Relaxed surfaces of Sr2AgAsTe (P63/mmc)

Miller indices refer to the conventional cell with roughly a = 4.6 Å, c = 16.0 Å. A slab's termination, or an adsorbate's site, needn't be the most stable one. Unless it was free, the lattice is the bulk crystal's, which may come from another functional.

A (11-28) slab (14 Ag, 14 As, 28 Sr and 14 Te atoms), relaxed in r2SCAN+rVV10:
70
Lattice="7.9162 0 0 0 24.3959 0 0 0 24.5463" pbc="T T F"
Te 3.777 10.56 7.571
Te 4.139 22.758 7.571
Sr 2.887 1.314 7.838
As 1.412 4.525 7.777
Sr 5.029 13.512 7.838
As 6.504 16.723 7.777
Sr 2.442 7.521 7.87
Sr 5.474 19.719 7.87
Ag 3.875 4.236 8.107
Ag 4.041 16.434 8.107
Ag 0.172 2.666 9.146
Ag 7.744 14.864 9.146
Te 7.788 8.811 9.187
Te 0.128 21.009 9.187
As 5.467 2.667 9.323
Sr 6.768 5.672 9.26
Sr 1.285 11.775 9.267
As 2.449 14.864 9.323
Sr 1.148 17.87 9.26
Sr 6.631 23.973 9.267
Sr 5.151 10.127 10.559
Sr 2.765 22.325 10.559
As 1.42 0.927 10.702
Te 3.976 7.059 10.665
As 6.496 13.125 10.702
Te 3.94 19.257 10.665
Ag 4.044 1.017 10.868
Sr 2.64 4.044 10.923
Ag 3.873 13.215 10.868
Sr 5.276 16.242 10.923
Sr 1.219 8.378 12.195
Sr 6.698 20.576 12.195
Te 0 5.348 12.273
As 2.514 11.447 12.273
Ag 7.774 11.447 12.273
Te 0 17.546 12.273
Ag 0.142 23.645 12.273
As 5.402 23.645 12.273
Sr 6.698 2.318 12.352
Sr 1.219 14.516 12.352
Sr 5.276 6.652 13.623
Sr 2.64 18.85 13.623
Ag 3.873 9.679 13.678
Ag 4.044 21.877 13.678
As 6.496 9.769 13.844
As 1.42 21.967 13.844
Te 3.94 3.637 13.882
Te 3.976 15.835 13.882
Sr 2.765 0.569 13.988
Sr 5.151 12.767 13.988
As 2.449 8.03 15.223
As 5.467 20.227 15.223
Sr 1.148 5.024 15.286
Sr 1.285 11.119 15.279
Sr 6.768 17.222 15.286
Sr 6.631 23.317 15.279
Te 0.128 1.885 15.36
Ag 7.744 8.03 15.401
Te 7.788 14.083 15.36
Ag 0.172 20.228 15.401
Ag 4.041 6.46 16.439
Ag 3.875 18.658 16.439
Sr 5.474 3.175 16.676
Sr 5.029 9.382 16.708
Sr 2.442 15.373 16.676
Sr 2.887 21.58 16.708
As 6.504 6.171 16.769
As 1.412 18.369 16.769
Te 4.139 0.136 16.975
Te 3.777 12.334 16.975

A (10-12) slab (6 Ag, 6 As, 12 Sr and 6 Te atoms), relaxed in r2SCAN+rVV10:
30
Lattice="4.5704 0 0 0 17.9891 0 0 0 26.6155" pbc="T T F"
Ag 2.285 8.829 8.119
Sr 0 11.347 8.063
As 0 8.464 9.066
Te 0 3.629 9.548
Sr 2.285 5.868 9.53
Te 2.285 12.756 9.635
Sr 2.285 1.221 10.138
As 0 17.058 10.621
Sr 2.285 9.82 11.331
Ag 0 7.389 11.521
Ag 2.285 16.405 11.607
Sr 0 14.099 11.717
As 2.285 6.846 12.599
Sr 0 4.298 12.908
Te 2.285 2.027 13.308
Te 0 11.022 13.308
Sr 0 17.746 13.707
As 2.285 15.198 14.016
Sr 0 7.945 14.899
Ag 2.285 5.639 15.009
Ag 0 14.655 15.094
Sr 2.285 12.224 15.285
As 0 4.986 15.995
Sr 2.285 2.834 16.477
Te 2.285 9.288 16.981
Te 0 0.426 17.067
Sr 2.285 16.176 17.086
As 0 13.58 17.549
Ag 2.285 13.215 18.497
Sr 0 10.697 18.552

A (10-11) slab (6 Ag, 6 As, 12 Sr and 6 Te atoms), relaxed in r2SCAN+rVV10 with the first 15 atoms held:
30
Lattice="4.5704 0 0 2.2852 16.6315 0 0 0 29.6454" pbc="T T F"
Sr 2.285 3.729 12.185
Ag 4.57 9.883 12.335
As 4.57 1.41 12.975
Te 4.57 13.806 13.296
As 2.285 9.569 13.616
Ag 2.285 1.096 14.257
Sr 4.57 7.25 14.406
Sr 2.285 15.409 15.047
Te 2.285 5.019 15.218
Sr 4.57 11.26 15.389
Sr 4.57 2.787 16.029
Ag 2.285 8.941 16.179
As 2.285 0.468 16.82
Te 2.285 12.864 17.14
As 4.57 8.627 17.46
Sr 4.57 13.07 8.113
Ag 2.285 10.727 8.663
Te 2.285 14.899 9.354
As 4.57 10.466 9.756
Sr 2.285 8.106 10.691
Te 4.57 5.875 11.179
Sr 4.57 16.327 11.338
Sr 2.285 12.218 11.612
Ag 4.57 0.154 18.081
Sr 2.285 6.454 18.222
Sr 4.57 14.437 18.794
Te 4.57 4.19 19.106
Sr 2.285 1.978 19.753
As 2.285 16.212 20.596
Ag 4.57 15.994 21.575

A (20-21) slab (12 Ag, 12 As, 24 Sr and 12 Te atoms), relaxed in r2SCAN+rVV10 with the first 41 atoms held:
60
Lattice="4.5704 0 0 2.2852 32.5489 0 0 0 32.097" pbc="T T F"
Sr 4.57 25.689 12.032
Te 2.285 15.552 12.12
Sr 4.57 5.416 12.207
Sr 4.57 29.787 12.535
As 4.57 11.384 12.938
Te 2.285 23.569 13.102
As 2.285 3.206 13.266
Ag 2.285 27.578 13.593
Sr 4.57 17.352 13.669
Sr 2.285 9.174 13.997
Te 2.285 31.586 14.084
Sr 4.57 21.449 14.171
Sr 2.285 13.272 14.499
Ag 4.57 3.046 14.575
As 4.57 27.417 14.903
Te 4.57 7.054 15.066
As 2.285 19.24 15.23
Sr 2.285 0.836 15.634
Ag 4.57 11.063 15.557
Te 4.57 15.071 16.049
Sr 2.285 25.208 15.961
Sr 2.285 4.934 16.136
Ag 4.57 19.08 16.54
Sr 2.285 29.306 16.463
As 2.285 10.902 16.867
Te 4.57 23.088 17.031
As 4.57 2.725 17.194
Ag 4.57 27.096 17.522
Sr 2.285 16.87 17.598
Sr 4.57 8.693 17.926
Te 4.57 31.105 18.013
Sr 2.285 20.968 18.1
Sr 4.57 12.791 18.428
Ag 2.285 2.564 18.504
As 2.285 26.936 18.831
Te 2.285 6.573 18.995
As 4.57 18.759 19.159
Sr 4.57 0.355 19.562
Sr 4.57 24.727 19.89
Te 2.285 14.59 19.977
Sr 4.57 4.453 20.065
Ag 4.57 11.952 8.071
Sr 2.285 30.276 8.966
As 2.285 11.837 9.059
Ag 4.57 28.044 9.759
Te 4.57 32.222 10.024
Sr 4.57 9.601 10.171
Sr 4.57 13.735 10.674
As 2.285 27.874 10.929
Te 2.285 7.428 11.021
Ag 2.285 11.527 11.649
Sr 4.57 1.298 11.842
Ag 2.285 18.62 20.454
As 2.285 2.294 21.126
Te 2.285 22.659 21.053
Sr 4.57 16.406 21.426
Sr 4.57 20.545 21.939
Ag 4.57 2.129 22.152
As 2.285 18.265 23.033
Ag 4.57 18.177 24.037

A (10-13) slab (16 Ag, 16 As, 32 Sr and 16 Te atoms), relaxed in r2SCAN+rVV10:
80
Lattice="9.1408 0 0 2.2852 20.0484 0 0 0 28.1566" pbc="T T F"
Te 2.283 19.769 7.683
Ag 4.562 14.158 8.624
Ag 9.149 14.159 8.623
Sr 6.857 16.672 8.912
Sr 2.285 16.914 8.867
Te 2.286 8.783 9.125
Te 6.854 8.786 9.117
Sr 4.57 6.26 9.194
Sr 9.141 6.286 9.158
As 2.3 4.096 9.263
As 6.84 4.101 9.273
Sr 4.567 10.982 9.412
Sr 9.144 10.984 9.41
As 2.285 13.697 9.493
As 6.856 13.657 9.465
Sr 2.085 0.973 9.856
Sr 7.054 0.975 9.857
Ag 4.57 3.175 10.104
Ag 9.141 3.338 10.174
Te 4.64 17.714 10.893
Te 9.071 17.715 10.895
Ag 2.285 12.077 11.618
Ag 6.855 12.081 11.629
Sr 4.561 14.53 11.896
Sr 9.15 14.53 11.896
As 4.57 1.567 12.24
As 9.14 1.619 12.305
Sr 2.312 4.158 12.393
Sr 6.829 4.161 12.405
Te 9.145 6.541 12.473
Te 4.567 6.567 12.495
Sr 2.278 8.828 12.513
Sr 6.863 8.822 12.507
As 4.573 11.367 12.667
As 9.138 11.366 12.667
Sr 2.287 18.579 13.15
Sr 6.854 18.568 13.183
Ag 2.294 0.92 13.327
Ag 6.846 0.917 13.321
Te 6.856 15.334 14.09
Te 2.285 15.386 14.067
Ag 4.561 9.751 14.83
Ag 9.15 9.755 14.835
Sr 6.854 12.141 15.007
Sr 2.287 12.152 14.974
As 4.568 19.353 15.489
As 9.143 19.353 15.49
Sr 4.578 1.843 15.643
Sr 9.133 1.85 15.65
Te 2.289 4.105 15.662
Te 6.852 4.131 15.683
Sr 4.544 6.514 15.764
Sr 9.167 6.51 15.752
As 2.285 9.104 15.917
As 6.856 9.053 15.852
Sr 4.58 16.19 16.261
Sr 9.131 16.189 16.261
Ag 2.285 18.638 16.527
Ag 6.856 18.643 16.539
Te 4.5 13.006 17.263
Te 9.21 13.005 17.262
Ag 6.856 7.333 17.983
Ag 2.286 7.496 18.053
Sr 4.77 9.698 18.3
Sr 8.942 9.696 18.3
As 6.856 17.023 18.663
As 2.285 17.062 18.691
Sr 4.573 19.737 18.745
Sr 9.138 19.736 18.747
As 4.556 6.575 18.893
As 9.156 6.57 18.884
Te 4.57 1.889 19.032
Te 9.142 1.885 19.039
Sr 2.286 4.412 18.962
Sr 6.856 4.385 18.998
Sr 2.284 14.048 19.244
Sr 6.856 13.806 19.29
Ag 4.579 16.561 19.533
Ag 9.132 16.56 19.533
Te 6.857 10.951 20.473
